Relaxed structures: P21/m ZrS3(001) on I-42d CuAlS2(110)

6 cells of ZrS3(001) on 3 of CuAlS2(110), with [110] along [1-11]; the film is strained by +2.6% and +1.6% in the plane and −1.1% along its normal. The learned potential PET-MAD placed the film on the substrate, for up to three pairs of terminations. DFT then relaxed up to 6 Å on each side of the interface, with the rest of the substrate held and the rest of the film rigid, and the same atoms of each slab alone.

The interface (30 Al, 30 Cu, 168 S and 36 Zr atoms), relaxed in r2SCAN+rVV10:
264
Lattice="6.4192 0 0 0.1767 18.2177 0 0 0 57.6" pbc="T T F"
S 5.421 5.329 6.972
S 3.34 11.401 6.972
S 1.259 17.474 6.972
S 3.221 2.352 7.345
S 1.14 8.424 7.345
S 5.478 14.497 7.345
Cu 2.865 0.174 7.883
Al 5.089 3.421 7.894
Cu 0.784 6.247 7.883
Al 3.008 9.493 7.894
Cu 5.122 12.319 7.883
Al 0.927 15.566 7.894
Cu 4.534 5.835 8.993
Cu 2.453 11.908 8.993
Cu 0.372 17.98 8.993
S 0.036 2.184 9.154
Al 2.129 3.019 9.175
S 2.254 5.283 9.245
S 4.375 8.257 9.154
Al 6.468 9.092 9.175
S 0.174 11.355 9.245
S 2.294 14.329 9.154
Al 4.387 15.164 9.175
S 4.512 17.428 9.245
Al 3.233 0.011 11.041
S 3.211 2.269 11.04
Cu 5.379 3.022 11
Al 1.153 6.083 11.041
S 1.13 8.342 11.04
Cu 3.298 9.095 11
Al 5.491 12.156 11.041
S 5.468 14.414 11.04
Cu 1.218 15.167 11
S 5.436 5.323 11.069
S 3.356 11.396 11.069
S 1.275 17.468 11.069
Al 0 0 12.913
S 6.427 2.257 12.937
Cu 2.169 3.036 12.913
S 2.205 5.334 12.888
Al 4.338 6.073 12.913
S 4.346 8.33 12.937
Cu 0.088 9.109 12.913
S 0.125 11.406 12.888
Al 2.257 12.145 12.913
S 2.265 14.402 12.937
Cu 4.427 15.181 12.913
S 4.463 17.479 12.888
Cu 3.21 0 14.778
S 3.246 2.297 14.803
Al 5.379 3.036 14.778
S 5.387 5.293 14.754
Cu 1.129 6.073 14.778
S 1.165 8.37 14.803
Al 3.298 9.109 14.778
S 3.306 11.366 14.754
Cu 5.467 12.145 14.778
S 5.503 14.442 14.803
Al 1.217 15.181 14.778
S 1.225 17.439 14.754
Cu 0 0 16.644
S 0.036 2.297 16.62
Al 2.169 3.036 16.644
Cu 4.338 6.073 16.644
S 4.375 8.37 16.62
Al 0.088 9.109 16.644
Cu 2.257 12.145 16.644
S 2.294 14.442 16.62
Al 4.427 15.181 16.644
S 2.177 5.293 16.669
S 6.515 11.366 16.669
S 4.434 17.439 16.669
Al 3.21 0 18.51
S 3.217 2.257 18.485
Cu 5.379 3.036 18.51
S 5.415 5.334 18.535
Al 1.129 6.073 18.51
S 1.137 8.33 18.485
Cu 3.298 9.109 18.51
S 3.334 11.406 18.535
Al 5.467 12.145 18.51
S 5.475 14.402 18.485
Cu 1.217 15.181 18.51
S 1.253 17.479 18.535
S 2.226 5.329 20.34
S 0.153 11.368 20.328
S 4.484 17.469 20.349
Al 0.018 0.011 20.367
S 6.42 2.268 20.364
Cu 2.166 3.026 20.403
Al 4.353 6.106 20.367
S 4.344 8.352 20.425
Al 2.277 12.123 20.39
S 2.255 14.39 20.381
Cu 4.42 15.158 20.407
Cu 0.13 9.054 20.459
S 3.25 2.182 22.241
Al 5.327 3.039 22.197
S 5.424 5.297 22.184
S 3.4 11.343 22.187
Al 1.184 15.163 22.224
S 1.31 17.425 22.157
Cu 1.254 5.95 22.342
Al 3.321 9.077 22.335
Cu 5.609 12.005 22.301
S 5.501 14.358 22.271
S 1.182 8.307 22.382
Cu 3.563 18.024 22.407
Al 1.852 3.426 23.44
Cu 6.107 0.131 23.56
Cu 1.986 12.322 23.596
Al 4.154 15.56 23.577
Cu 4.022 6.214 23.665
S 6.426 2.329 23.999
S 2.254 14.516 24.074
S 4.355 8.381 24.204
Al 6.456 9.202 24.155
S 0.121 11.379 24.244
S 2.114 5.352 24.341
S 4.451 17.518 24.422
S 0.528 8.266 26.487
S 4.909 1.778 27.139
S 4.468 5.905 27.132
S 4.532 15.031 27.107
S 0.761 16.934 27.139
S 0.202 2.937 27.23
S 2.363 8.943 27.207
S 4.912 10.988 27.162
S 0.249 12.074 27.243
S 2.441 18.141 27.176
S 2.758 4.751 27.295
S 2.828 13.87 27.268
Zr 0.405 9.965 28.643
Zr 0.367 0.808 28.718
Zr 4.714 3.831 28.735
Zr 2.661 16.019 28.709
Zr 2.625 6.814 28.772
Zr 4.764 12.986 28.771
S 4.723 8.41 29.535
S 2.537 2.349 29.593
S 0.428 5.41 29.556
S 2.599 11.443 29.589
S 0.504 14.502 29.591
S 4.814 17.532 29.575
S 1.485 8.4 30.51
S 5.751 2.342 30.586
S 3.671 5.383 30.596
S 5.825 11.427 30.579
S 3.703 14.522 30.586
S 1.605 17.529 30.566
Zr 3.585 0.833 31.427
Zr 1.475 3.869 31.427
Zr 5.784 6.906 31.427
Zr 3.674 9.942 31.427
Zr 1.563 12.978 31.427
Zr 5.872 16.015 31.427
S 1.672 1.759 32.969
S 3.376 2.928 32.99
S 5.981 4.796 32.969
S 1.266 5.965 32.99
S 3.871 7.832 32.969
S 5.575 9.001 32.99
S 1.76 10.868 32.969
S 3.464 12.037 32.99
S 6.069 13.904 32.969
S 1.354 15.073 32.99
S 3.959 16.941 32.969
S 5.663 18.11 32.99
S 3.263 0.596 36.019
S 5.873 2.457 35.993
S 1.153 3.632 36.019
S 3.763 5.494 35.993
S 5.462 6.669 36.019
S 1.652 8.53 35.993
S 3.352 9.705 36.019
S 5.961 11.566 35.993
S 1.241 12.741 36.019
S 3.851 14.603 35.993
S 5.55 15.778 36.019
S 1.741 17.639 35.993
Zr 1.349 1.521 37.559
Zr 5.657 4.557 37.559
Zr 3.547 7.594 37.559
Zr 1.437 10.63 37.559
Zr 5.746 13.666 37.559
Zr 3.635 16.703 37.559
S 5.615 0.003 38.43
S 3.505 3.039 38.43
S 1.394 6.076 38.43
S 5.703 9.112 38.43
S 3.593 12.148 38.43
S 1.483 15.184 38.43
S 2.404 0.001 39.407
S 0.294 3.038 39.407
S 4.603 6.074 39.407
S 2.492 9.11 39.407
S 0.382 12.146 39.407
S 4.691 15.183 39.407
Zr 4.562 1.521 40.279
Zr 2.452 4.558 40.279
Zr 0.342 7.594 40.279
Zr 4.65 10.63 40.279
Zr 2.54 13.666 40.279
Zr 0.43 16.703 40.279
S 0.044 0.58 41.842
S 2.648 2.447 41.821
S 4.353 3.616 41.842
S 0.538 5.484 41.821
S 2.242 6.653 41.842
S 4.847 8.52 41.821
S 0.132 9.689 41.842
S 2.737 11.556 41.821
S 4.441 12.725 41.842
S 0.627 14.593 41.821
S 2.331 15.762 41.842
S 4.936 17.629 41.821
S 2.541 0.109 44.845
S 0.43 3.146 44.845
S 4.739 6.182 44.845
S 2.629 9.218 44.845
S 0.519 12.255 44.845
S 4.828 15.291 44.845
S 4.24 1.284 44.871
S 2.13 4.321 44.871
S 6.438 7.357 44.871
S 4.328 10.393 44.871
S 2.218 13.429 44.871
S 6.527 16.466 44.871
Zr 2.325 2.209 46.411
Zr 0.215 5.246 46.411
Zr 4.524 8.282 46.411
Zr 2.413 11.318 46.411
Zr 0.303 14.354 46.411
Zr 4.612 17.391 46.411
S 0.169 0.694 47.293
S 4.477 3.73 47.293
S 2.367 6.766 47.293
S 0.257 9.802 47.293
S 4.566 12.839 47.293
S 2.455 15.875 47.293
S 3.379 0.689 48.25
S 1.268 3.726 48.25
S 5.577 6.762 48.25
S 3.467 9.798 48.25
S 1.357 12.834 48.25
S 5.665 15.871 48.25
Zr 5.536 2.211 49.137
Zr 3.426 5.247 49.137
Zr 1.315 8.284 49.137
Zr 5.624 11.32 49.137
Zr 3.514 14.356 49.137
Zr 1.404 17.392 49.137
S 5.739 0.104 50.689
S 1.019 1.281 50.697
S 3.629 3.141 50.689
S 5.328 4.317 50.697
S 1.519 6.177 50.689
S 3.218 7.354 50.697
S 5.827 9.213 50.689
S 1.107 10.39 50.697
S 3.717 12.249 50.689
S 5.416 13.426 50.697
S 1.607 15.286 50.689
S 3.306 16.462 50.697

The strained slab of P21/m ZrS3(001) alone (108 S and 36 Zr atoms), relaxed in r2SCAN+rVV10:
144
Lattice="6.4192 0 0 0.1767 18.2177 0 0 0 38.4" pbc="T T F"
S 4.918 1.745 7.44
S 0.2 2.925 7.443
S 2.808 4.781 7.44
S 4.508 5.961 7.443
S 0.698 7.817 7.44
S 2.398 8.997 7.443
S 5.007 10.854 7.44
S 0.288 12.034 7.443
S 2.896 13.89 7.44
S 4.597 15.07 7.443
S 0.786 16.926 7.44
S 2.487 18.106 7.443
Zr 0.403 0.816 8.994
Zr 4.712 3.852 8.994
Zr 2.602 6.888 8.994
Zr 0.491 9.925 8.994
Zr 4.8 12.961 8.994
Zr 2.69 15.997 8.994
S 2.559 2.335 9.862
S 0.448 5.371 9.862
S 4.757 8.407 9.862
S 2.647 11.444 9.862
S 0.537 14.48 9.862
S 4.846 17.516 9.862
S 5.767 2.334 10.841
S 3.657 5.37 10.841
S 1.547 8.406 10.841
S 5.855 11.443 10.841
S 3.745 14.479 10.841
S 1.635 17.515 10.841
Zr 3.613 0.817 11.709
Zr 1.503 3.853 11.709
Zr 5.812 6.89 11.709
Zr 3.701 9.926 11.709
Zr 1.591 12.962 11.709
Zr 5.9 15.998 11.709
S 1.699 1.743 13.251
S 3.404 2.912 13.271
S 6.008 4.78 13.251
S 1.293 5.949 13.271
S 3.898 7.816 13.251
S 5.602 8.985 13.271
S 1.788 10.852 13.251
S 3.492 12.021 13.271
S 6.097 13.888 13.251
S 1.382 15.057 13.271
S 3.986 16.925 13.251
S 5.691 18.094 13.271
S 3.291 0.58 16.301
S 5.901 2.441 16.275
S 1.181 3.616 16.301
S 3.79 5.478 16.275
S 5.489 6.653 16.301
S 1.68 8.514 16.275
S 3.379 9.689 16.301
S 5.989 11.55 16.275
S 1.269 12.725 16.301
S 3.879 14.587 16.275
S 5.578 15.762 16.301
S 1.768 17.623 16.275
Zr 1.376 1.505 17.84
Zr 5.685 4.541 17.84
Zr 3.575 7.578 17.84
Zr 1.464 10.614 17.84
Zr 5.773 13.65 17.84
Zr 3.663 16.686 17.84
S 3.532 3.023 18.711
S 1.422 6.06 18.711
S 5.731 9.096 18.711
S 3.621 12.132 18.711
S 1.51 15.168 18.711
S 5.819 18.205 18.711
S 0.321 3.022 19.688
S 4.63 6.058 19.688
S 2.52 9.094 19.688
S 0.41 12.13 19.688
S 4.719 15.167 19.688
S 2.608 18.203 19.688
Zr 4.59 1.505 20.561
Zr 2.479 4.542 20.561
Zr 0.369 7.578 20.561
Zr 4.678 10.614 20.561
Zr 2.568 13.65 20.561
Zr 0.457 16.687 20.561
S 0.071 0.564 22.123
S 2.676 2.432 22.103
S 4.38 3.6 22.123
S 0.566 5.468 22.103
S 2.27 6.637 22.123
S 4.875 8.504 22.103
S 0.16 9.673 22.123
S 2.764 11.54 22.103
S 4.469 12.709 22.123
S 0.654 14.577 22.103
S 2.358 15.746 22.123
S 4.963 17.613 22.103
S 2.568 0.093 25.127
S 0.458 3.13 25.127
S 4.767 6.166 25.127
S 2.657 9.202 25.127
S 0.546 12.239 25.127
S 4.855 15.275 25.127
S 4.268 1.268 25.153
S 2.157 4.305 25.153
S 6.466 7.341 25.153
S 4.356 10.377 25.153
S 2.245 13.414 25.153
S 6.554 16.45 25.153
Zr 2.353 2.193 26.692
Zr 0.242 5.23 26.692
Zr 4.551 8.266 26.692
Zr 2.441 11.302 26.692
Zr 0.331 14.338 26.692
Zr 4.64 17.375 26.692
S 0.196 0.677 27.574
S 4.505 3.714 27.574
S 2.395 6.75 27.574
S 0.284 9.786 27.574
S 4.593 12.823 27.574
S 2.483 15.859 27.574
S 3.406 0.673 28.532
S 1.296 3.71 28.532
S 5.605 6.746 28.532
S 3.494 9.782 28.532
S 1.384 12.819 28.532
S 5.693 15.855 28.532
Zr 5.564 2.195 29.419
Zr 3.453 5.231 29.419
Zr 1.343 8.268 29.419
Zr 5.652 11.304 29.419
Zr 3.542 14.34 29.419
Zr 1.431 17.376 29.419
S 5.767 0.088 30.971
S 1.047 1.265 30.978
S 3.656 3.125 30.971
S 5.356 4.301 30.978
S 1.546 6.161 30.971
S 3.245 7.338 30.978
S 5.855 9.197 30.971
S 1.135 10.374 30.978
S 3.745 12.233 30.971
S 5.444 13.41 30.978
S 1.634 15.27 30.971
S 3.334 16.446 30.978
